Relaxed structures: Pm-3m MgAu(100) on Pmc21 AlGaN2(010) [wurtzite (10-10)]

3 cells of MgAu(100) on 2 of AlGaN2(010), with [010] along [100]; the film is strained by +4.3% and −3.4% in the plane and −0.5% along its normal. The learned potential PET-MAD placed the film on the substrate, for up to three pairs of terminations. DFT then relaxed up to 6 Å on each side of the interface, with the rest of the substrate held and the rest of the film rigid, and the same atoms of each slab alone.

The interface (16 Al, 12 Au, 16 Ga, 12 Mg and 32 N atoms), relaxed in r2SCAN+rVV10:
88
Lattice="3.1415 0 0 0 10.1755 0 0 0 46.08" pbc="T T F"
N 0 1.965 6.561
N 0 7.053 6.561
Ga 3.141 0.17 6.775
Ga 3.141 5.258 6.775
Al 1.572 2.531 7.324
Al 1.572 7.619 7.324
N 1.571 4.422 7.43
N 1.571 9.51 7.43
Al 1.571 0.012 9.25
N 1.57 1.895 9.166
Al 1.571 5.1 9.25
N 1.57 6.983 9.166
Ga 3.141 2.53 10.093
N 3.141 4.499 10.075
Ga 3.141 7.618 10.093
N 3.141 9.587 10.075
Ga 0 0.002 11.933
Ga 0 5.09 11.933
N 0 1.963 11.962
N 0 7.051 11.962
Al 1.571 2.544 12.834
Al 1.571 7.632 12.834
N 1.571 4.433 12.871
N 1.571 9.52 12.871
Al 1.571 0 14.636
N 1.571 1.889 14.599
Al 1.571 5.088 14.636
N 1.571 6.976 14.599
Ga 0 2.546 15.538
N 0 4.507 15.508
Ga 0 7.634 15.538
N 0 9.595 15.508
Ga 0 0.002 17.368
N 0 1.963 17.397
Ga 0 5.09 17.368
N 0 7.051 17.397
Al 1.571 2.544 18.269
N 1.571 4.433 18.306
Al 1.571 7.632 18.269
N 1.571 9.52 18.306
N 1.571 1.889 20.034
N 1.571 6.976 20.034
Al 1.571 0 20.072
Al 1.571 5.088 20.072
N 0 4.507 20.944
N 0 9.595 20.944
Ga 0 2.546 20.973
Ga 0 7.634 20.973
Ga 0 0.009 22.784
N 0 1.968 22.834
Ga 0 5.09 22.81
N 0 7.043 22.821
Al 1.571 2.558 23.716
Al 1.571 7.618 23.699
N 1.571 9.51 23.693
N 1.571 4.443 23.757
Al 1.571 10.164 25.43
N 1.571 1.876 25.473
Al 1.571 5.086 25.539
N 1.571 6.982 25.467
N 0 9.677 26.41
Ga 0.001 2.448 26.479
N 0.001 4.451 26.488
Ga 0.001 7.668 26.48
Mg 1.577 0.02 28.079
Mg 1.574 4.198 28.154
Mg 1.574 7.172 28.751
Au 0.004 2.08 29.195
Au 0.004 5.423 30.149
Au 0.005 8.989 30.11
Mg 1.575 0.618 31.403
Mg 1.575 3.585 31.41
Mg 1.575 7.215 31.716
Au 0.005 5.379 33.128
Au 0.005 9.023 33.142
Au 0.005 2.105 33.185
Mg 1.575 0.416 34.772
Mg 1.575 3.808 34.772
Mg 1.575 7.2 34.772
Au 0.004 2.114 36.366
Au 0.004 5.506 36.366
Au 0.004 8.898 36.366
Mg 1.573 0.415 38.066
Mg 1.573 3.807 38.066
Mg 1.573 7.199 38.066
Au 0.003 2.11 39.519
Au 0.003 5.502 39.519
Au 0.003 8.893 39.519

The strained slab of Pm-3m MgAu(100) alone (12 Au and 12 Mg atoms), relaxed in r2SCAN+rVV10:
24
Lattice="3.1415 0 0 0 10.1755 0 0 0 25.6" pbc="T T F"
Mg 1.577 0.413 7.222
Mg 1.577 3.805 7.222
Mg 1.577 7.197 7.222
Au 0.007 2.109 8.69
Au 0.007 5.501 8.69
Au 0.007 8.893 8.69
Mg 1.578 0.413 10.367
Mg 1.578 3.805 10.367
Mg 1.578 7.197 10.367
Au 0.007 2.108 11.986
Au 0.007 5.5 11.986
Au 0.007 8.892 11.986
Mg 1.578 0.412 13.609
Mg 1.578 3.804 13.609
Mg 1.578 7.195 13.609
Au 0.007 2.109 15.203
Au 0.007 5.501 15.203
Au 0.007 8.893 15.203
Mg 1.576 0.41 16.902
Mg 1.576 3.802 16.902
Mg 1.576 7.194 16.902
Au 0.006 2.105 18.355
Au 0.006 5.497 18.355
Au 0.006 8.889 18.355

The interface (16 Al, 12 Au, 16 Ga, 12 Mg and 32 N atoms), relaxed in r2SCAN+rVV10:
88
Lattice="3.1415 0 0 0 10.1755 0 0 0 46.08" pbc="T T F"
N 0 1.965 6.506
N 0 7.053 6.506
Ga 3.141 0.17 6.72
Ga 3.141 5.258 6.72
Al 1.572 2.531 7.269
Al 1.572 7.619 7.269
N 1.571 4.422 7.375
N 1.571 9.51 7.375
N 1.57 1.895 9.111
N 1.57 6.983 9.111
Al 1.571 0.012 9.194
Al 1.571 5.1 9.194
Ga 3.141 2.53 10.038
N 3.141 4.499 10.02
Ga 3.141 7.618 10.038
N 3.141 9.587 10.02
Ga 0 0.002 11.878
N 0 1.963 11.907
Ga 0 5.09 11.878
N 0 7.051 11.907
Al 1.571 2.544 12.779
N 1.571 4.433 12.816
Al 1.571 7.632 12.779
N 1.571 9.52 12.816
N 1.571 1.889 14.544
N 1.571 6.976 14.544
Al 1.571 0 14.581
Al 1.571 5.088 14.581
Ga 0 2.546 15.482
N 0 4.507 15.453
Ga 0 7.634 15.482
N 0 9.595 15.453
Ga 0 0.002 17.313
N 0 1.963 17.342
Ga 0 5.09 17.313
N 0 7.051 17.342
Al 1.571 2.544 18.214
Al 1.571 7.632 18.214
N 1.571 4.433 18.251
N 1.571 9.52 18.251
Al 1.571 0 20.016
N 1.571 1.889 19.979
Al 1.571 5.088 20.016
N 1.571 6.976 19.979
Ga 0 2.546 20.917
N 0 4.507 20.888
Ga 0 7.634 20.917
N 0 9.595 20.888
Ga 0 5.088 22.739
Ga 0 0.003 22.752
N 0 1.958 22.776
N 0 7.052 22.774
Al 1.571 2.54 23.639
Al 1.571 7.651 23.628
N 1.571 4.428 23.655
N 1.571 9.534 23.694
N 1.571 1.875 25.43
Al 1.571 5.082 25.428
N 1.571 6.968 25.393
Al 1.571 10.158 25.497
N 0 4.519 26.228
Ga 0 2.609 26.303
Ga 0 7.601 26.308
N 0 9.518 26.288
Au 0 5.687 28.211
Au 0 9.552 28.484
Au 0 2.458 28.789
Mg 1.571 7.49 29.593
Mg 1.57 4.266 30.064
Mg 1.57 0.781 30.183
Au 0 9.076 31.401
Au 0 6 31.522
Au 0 2.542 31.734
Mg 1.571 0.724 33.19
Mg 1.571 4.296 33.21
Mg 1.571 7.622 33.182
Au 0 2.522 34.815
Au 0 5.913 34.815
Au 0 9.305 34.815
Mg 1.57 0.827 36.405
Mg 1.57 4.219 36.405
Mg 1.57 7.611 36.405
Au 3.14 2.523 38.093
Au 3.14 5.914 38.093
Au 3.14 9.306 38.093
Mg 1.568 0.827 39.554
Mg 1.568 4.219 39.554
Mg 1.568 7.611 39.554

The strained slab of Pm-3m MgAu(100) alone (12 Au and 12 Mg atoms), relaxed in r2SCAN+rVV10:
24
Lattice="3.1415 0 0 0 10.1755 0 0 0 25.6" pbc="T T F"
Au 3.139 2.541 7.239
Au 3.14 5.686 7.222
Au 3.139 9.575 7.221
Mg 1.569 7.631 8.441
Mg 1.569 0.917 8.812
Mg 1.569 4.167 8.81
Au 3.14 6.037 10.35
Au 3.14 9.225 10.351
Au 3.14 2.543 10.527
Mg 1.57 0.776 11.99
Mg 1.57 4.311 11.99
Mg 1.57 7.63 12.004
Au 0 2.543 13.634
Au 0 5.935 13.634
Au 0 9.327 13.634
Mg 1.57 0.849 15.223
Mg 1.57 4.24 15.223
Mg 1.57 7.632 15.223
Au 3.141 2.544 16.912
Au 3.141 5.936 16.912
Au 3.141 9.328 16.912
Mg 1.568 0.849 18.373
Mg 1.568 4.24 18.373
Mg 1.568 7.632 18.373
